Relaxed structures from a DFT study of a C dangling bond (backed by three Si) near the interface of SiO2 on the polar faces of 4H-SiC

They can include metastable forms and reference structures, such as a clean host or a free molecule. Learned potentials proposed many of the starting structures, and made any amorphous part.

A reaction's end (C91H8O63Si120, charge +1, net moment 1 μB), relaxed in HSE06:
282
Lattice="11.0972 0 0 -0.4268 11.089 0 -0.8096 0.6209 25.9901" pbc="T T T"
C 4.061 4.633 0.508
C 3.162 7.624 0.633
C 4.95 1.632 0.656
C 10.028 3.068 0.741
C 0.948 5.285 0.738
C 6.15 6.869 0.707
C 8.271 9.041 0.707
C 10.868 0.102 0.756
C 7.964 1.061 0.754
C 7.035 3.897 0.787
C 9.183 6.092 0.796
C 0.187 8.289 0.809
C 5.303 9.821 0.785
C 2.321 10.557 0.762
C 1.907 2.376 0.956
Si 3.664 2.902 1.246
Si 2.756 5.852 1.174
Si 5.733 5.14 1.306
Si 4.871 8.089 1.341
Si 7.027 10.323 1.29
Si 1.469 0.632 1.403
Si 6.596 2.186 1.382
Si 8.72 4.371 1.39
Si -0.23 6.594 1.448
Si 7.843 7.337 1.357
Si 1.898 8.817 1.357
Si 9.982 9.49 1.385
Si 4.036 11.045 1.373
Si 9.667 1.327 1.474
Si 0.689 3.606 1.528
C 2.748 5.841 3.126
C 3.63 2.901 3.182
C 5.729 5.115 3.2
C 7.876 7.323 3.234
C 4.877 8.076 3.22
C 1.907 8.805 3.239
C 7.036 10.318 3.196
C 4.037 11.038 3.247
C 1.471 0.66 3.281
C 9.615 1.403 3.304
C 6.597 2.157 3.252
C 0.62 3.615 3.34
C 8.746 4.36 3.252
C -0.222 6.575 3.294
C 10.002 9.525 3.26
Si 4.45 6.347 3.832
Si 6.591 8.574 3.845
Si 6.171 0.431 3.875
Si 3.191 1.178 3.874
Si 0.215 1.881 3.949
Si 8.303 2.637 3.892
Si 5.318 3.394 3.864
Si 2.366 4.133 3.859
Si 10.437 4.863 3.923
Si 7.437 5.601 3.86
Si 1.5 7.074 3.863
Si 9.579 7.81 3.898
Si 3.608 9.309 3.877
Si 0.621 10.017 3.898
Si 8.729 10.755 3.899
C 7.446 5.596 5.744
C 4.455 6.345 5.729
C 6.592 8.568 5.736
C 6.172 0.419 5.757
C 3.187 1.174 5.767
C 0.202 1.894 5.807
C 8.304 2.634 5.766
C 5.317 3.383 5.753
C 2.351 4.128 5.751
C 10.441 4.855 5.784
C 1.496 7.073 5.751
C 9.586 7.811 5.772
C 3.61 9.306 5.763
C 0.624 10.028 5.782
C 8.728 10.762 5.773
Si 1.486 0.666 6.418
Si 9.58 1.396 6.398
Si 6.591 2.138 6.386
Si 3.619 2.892 6.404
Si 0.643 3.63 6.395
Si 8.727 4.363 6.385
Si 5.732 5.115 6.37
Si 2.767 5.849 6.398
Si -0.214 6.585 6.384
Si 7.866 7.33 6.369
Si 4.887 8.069 6.379
Si 1.912 8.798 6.4
Si 10.012 9.535 6.407
Si 7.018 10.28 6.401
Si 4.04 11.027 6.402
C 5.729 5.115 8.245
C 7.864 7.334 8.237
C 1.483 0.671 8.297
C 9.579 1.392 8.26
C 6.585 2.127 8.261
C 3.618 2.886 8.292
C 0.648 3.63 8.262
C 8.732 4.358 8.252
C 2.763 5.844 8.285
C -0.209 6.585 8.25
C 4.89 8.066 8.267
C 1.911 8.798 8.283
C 10.013 9.538 8.283
C 7.018 10.282 8.286
C 4.038 11.023 8.29
Si 6.993 3.859 8.842
Si 9.165 6.117 8.831
Si 7.877 0.919 8.924
Si 4.887 1.653 8.949
Si 1.913 2.402 8.934
Si 10.043 3.107 8.857
Si 4.037 4.61 8.927
Si 1.056 5.349 8.92
Si 6.167 6.833 8.895
Si 3.193 7.568 8.925
Si 0.201 8.304 8.909
Si 8.299 9.047 8.909
Si 5.312 9.785 8.928
Si 2.336 10.524 8.924
Si -0.662 11.268 8.916
C 10.055 3.093 10.711
C 6.985 3.848 10.687
C 9.165 6.121 10.673
C 7.881 0.923 10.827
C 1.91 2.41 10.832
C 4.041 4.609 10.826
C 1.054 5.343 10.822
C 6.168 6.831 10.786
C 3.196 7.568 10.824
C 0.196 8.296 10.792
C 8.297 9.046 10.797
C 5.312 9.784 10.826
C 2.33 10.524 10.806
C -0.666 11.275 10.8
C 4.883 1.65 10.87
Si 8.734 4.354 11.096
Si 1.474 0.675 11.413
Si 5.774 5.093 11.394
Si -0.256 6.561 11.401
Si 7.884 7.299 11.392
Si 1.899 8.799 11.423
Si 10.015 9.543 11.399
Si 7.022 10.28 11.444
Si 9.589 1.426 11.46
Si 6.608 2.164 11.457
Si 3.604 2.901 11.506
Si 0.606 3.622 11.463
Si 2.767 5.843 11.46
Si 4.904 8.06 11.47
Si 4.024 10.998 11.485
C 8.741 4.336 12.817
C 1.478 0.676 13.266
C 5.82 5.08 13.27
C -0.283 6.529 13.297
C 7.903 7.267 13.283
C 1.879 8.794 13.293
C 10.018 9.556 13.264
C 7.022 10.278 13.329
C 9.585 1.451 13.43
C 6.623 2.176 13.383
C 0.565 3.624 13.411
C 2.786 5.857 13.36
C 4.922 8.053 13.407
C 4.021 10.978 13.403
C 3.584 2.92 13.462
Si 10.195 4.79 13.846
Si 7.641 5.434 13.793
Si 9.598 7.812 13.846
Si 8.358 2.88 13.876
Si 4.558 6.296 13.925
Si 1.422 7.07 13.896
Si 0.62 10.044 13.885
Si 8.731 10.773 13.93
Si 6.17 0.428 13.967
Si 3.163 1.145 13.964
Si 0.226 1.871 13.995
Si 5.351 3.413 13.962
Si 2.248 4.194 14.044
Si 6.667 8.524 13.962
Si 3.557 9.212 14.035
C 8.722 4.405 15.133
H 1.26 7.14 15.343
O 9.543 7.942 15.475
O 0.672 10.211 15.527
O 6.058 0.44 15.581
O 2.953 1.025 15.592
O 5.513 3.624 15.591
O 4.795 6.156 15.552
O 6.997 8.559 15.59
O 3.323 8.933 15.649
O 8.738 10.51 15.559
O 0.428 1.653 15.654
O 1.992 4.479 15.659
Si 8.492 9 16.125
Si 1.53 0.539 16.217
H 8.705 4.446 16.218
Si 5.183 4.908 16.519
Si 6.219 0.741 17.144
H 10.402 1.755 17.086
Si 2.399 5.129 17.094
O 2.437 6.743 17.087
Si 3.072 8.238 17.108
O 7.449 1.768 17.318
O 3.878 4.566 17.405
O 6.268 5.265 17.656
O 8.756 8.943 17.692
O 4.889 1.448 17.756
O 4.53 8.178 17.788
O 1.221 11.486 17.818
O 10.018 1.542 17.946
O 6.07 10.397 17.857
O 2.076 9.087 18.061
O 1.508 4.582 18.33
Si 8.607 2.151 18.373
O 8.713 3.772 18.504
Si 5.576 9.059 18.627
O 8.946 6.474 18.705
Si 8.387 7.98 18.929
Si 1.475 10.31 18.931
O 6.778 8.063 19.036
Si 4.552 2.206 19.149
Si 5.871 5.028 19.249
O 2.991 2.594 19.279
O 5.478 3.475 19.425
Si 8.687 5.067 19.474
Si 1.886 3.698 19.645
H 4.825 5.927 19.724
O 0.068 10.013 19.659
O 8.174 1.455 19.772
O 4.862 9.547 19.977
O 7.217 5.22 20.131
O 0.529 2.995 20.186
O 2.507 10.645 20.157
O 4.953 1.155 20.301
O 9.045 8.582 20.263
O 9.778 4.843 20.641
Si 4.055 10.749 20.658
Si 10.087 9.681 20.808
O 2.431 4.637 20.882
Si 8.673 1.156 21.266
Si -0.519 3.588 21.275
O 9.242 10.966 21.316
O 9.539 2.452 21.738
O 1.065 6.686 21.771
O -0.245 9.005 22.075
O 7.351 0.941 22.207
Si 1.648 5.224 22.174
O 4.526 10.644 22.212
O 0.394 4.211 22.486
Si 0.201 7.628 22.753
Si 5.617 11.514 23.041
O 9.976 6.772 23.211
O 2.518 5.465 23.523
O 5.196 1.546 23.812
O 8.744 4.465 24.133
O 1.126 7.899 24.066
O 9.641 1.995 24.322
O 4.168 3.706 24.253
O 5.066 6.007 24.32
O 3.918 8.198 24.284
O 6.659 8.256 24.297
O 2.347 10.119 24.338
O 6.18 10.675 24.298
O -0.004 11.301 24.324
O 2.62 1.61 24.402
O 8.723 10.345 24.356
Si 9.55 5.885 24.465
Si 3.68 5.17 24.607
Si 4.089 2.205 24.753
Si 5.3 7.527 24.828
Si 2.421 8.568 24.771
Si 7.306 9.675 24.84
Si 1.493 11.343 24.91
Si 9.625 11.608 24.885
Si 8.629 3.066 24.954
O 7.312 2.168 25.35
O -0.179 5.563 25.341
O 8.546 6.791 25.355
H 6.23 4.51 25.683
H -0.641 8.862 25.706
H 4.466 10.454 25.682
H 9.956 4.027 25.957
